Relaxed surfaces of Ag2CdSiO4 (I-4)

Miller indices refer to the conventional cell with roughly a = 5.9 Å, c = 6.4 Å. A slab's termination, or an adsorbate's site, needn't be the most stable one. Unless it was free, the lattice is the bulk crystal's, which may come from another functional.

A (100) slab (6 Ag, 3 Cd, 12 O and 3 Si atoms), relaxed in RPBE with the first 8 atoms held:
24
Lattice="5.964 0 0 0 6.561 0 0 0 22.4291" pbc="T T F"
O 2.101 5.891 10.182
O 4.015 3.951 10.334
Ag 0 0 11.215
Ag 2.982 1.64 11.215
Cd 0 3.281 11.215
Si 2.982 4.921 11.215
O 1.949 3.951 12.096
O 3.863 5.891 12.247
O 5.126 3.016 7.226
O 0.615 0.579 7.254
Ag 5.881 5.039 7.262
Si 5.733 1.767 8.135
Cd 2.503 0.493 8.342
Ag 3 3.418 8.258
O 4.502 0.976 8.93
O 0.898 2.338 9.253
O 5.066 2.338 13.176
O 1.462 0.976 13.499
Cd 3.461 0.493 14.087
Ag 2.964 3.418 14.171
Si 0.231 1.767 14.294
O 5.349 0.579 15.175
O 0.838 3.016 15.204
Ag 0.083 5.039 15.167

A (100) slab (6 Ag, 3 Cd, 12 O and 3 Si atoms), relaxed in RPBE with the first 14 atoms held:
24
Lattice="5.964 0 0 0 6.561 0 0 0 22.4291" pbc="T T F"
O 0.615 0.579 6.004
O 5.126 3.016 5.976
Ag 5.881 5.039 6.012
Si 5.733 1.767 6.885
Ag 3 3.418 7.008
Cd 2.503 0.493 7.092
O 4.502 0.976 7.68
O 0.898 2.338 8.003
O 2.101 5.891 8.932
O 4.015 3.951 9.084
Ag 0 0 9.965
Ag 2.982 1.64 9.965
Cd 0 3.281 9.965
Si 2.982 4.921 9.965
O 1.915 3.996 10.827
O 3.977 5.83 10.954
O 5.132 2.302 11.929
O 1.557 0.963 12.208
Cd 3.561 0.439 12.793
Ag 3.035 3.366 12.856
Si 0.321 1.729 13.025
O 5.452 0.527 13.894
O 0.932 2.971 13.937
Ag 0.188 4.995 13.902

A (100) slab with H added as an adsorbate (6 Ag, 3 Cd, 1 H, 12 O and 3 Si atoms), relaxed in RPBE with the first 14 atoms held:
25
Lattice="5.964 0 0 0 6.561 0 0 0 22.4291" pbc="T T F"
O 0.615 0.579 6.004
O 5.126 3.016 5.976
Ag 5.881 5.039 6.012
Si 5.733 1.767 6.885
Ag 3 3.418 7.008
Cd 2.503 0.493 7.092
O 4.502 0.976 7.68
O 0.898 2.338 8.003
O 2.101 5.891 8.932
O 4.015 3.951 9.084
Ag 0 0 9.965
Ag 2.982 1.64 9.965
Cd 0 3.281 9.965
Si 2.982 4.921 9.965
O 1.937 3.998 10.865
O 3.919 5.949 10.902
O 5.398 2.205 11.913
Ag 3.23 3.272 12.801
O 1.824 1.241 12.913
Cd 3.241 6.14 13.031
Si 0.228 1.501 13.163
O 5.328 0.262 13.834
Ag 5.738 4.742 14.023
O 0.191 2.646 14.508
H 5.561 2.299 15.192

A (100) slab with H added as an adsorbate (6 Ag, 3 Cd, 1 H, 12 O and 3 Si atoms), relaxed in RPBE with the first 14 atoms held:
25
Lattice="5.964 0 0 0 6.561 0 0 0 22.4291" pbc="T T F"
O 0.615 0.579 6.004
O 5.126 3.016 5.976
Ag 5.881 5.039 6.012
Si 5.733 1.767 6.885
Ag 3 3.418 7.008
Cd 2.503 0.493 7.092
O 4.502 0.976 7.68
O 0.898 2.338 8.003
O 2.101 5.891 8.932
O 4.015 3.951 9.084
Ag 0 0 9.965
Ag 2.982 1.64 9.965
Cd 0 3.281 9.965
Si 2.982 4.921 9.965
O 1.94 3.985 10.853
O 3.916 5.954 10.9
O 5.417 2.271 11.963
Ag 3.218 3.298 12.82
O 1.88 1.26 12.941
Cd 3.296 6.137 13.055
Si 0.275 1.518 13.163
O 5.408 0.22 13.746
Ag 0.042 4.763 13.948
O 0.206 2.655 14.506
H 0.883 2.454 15.171
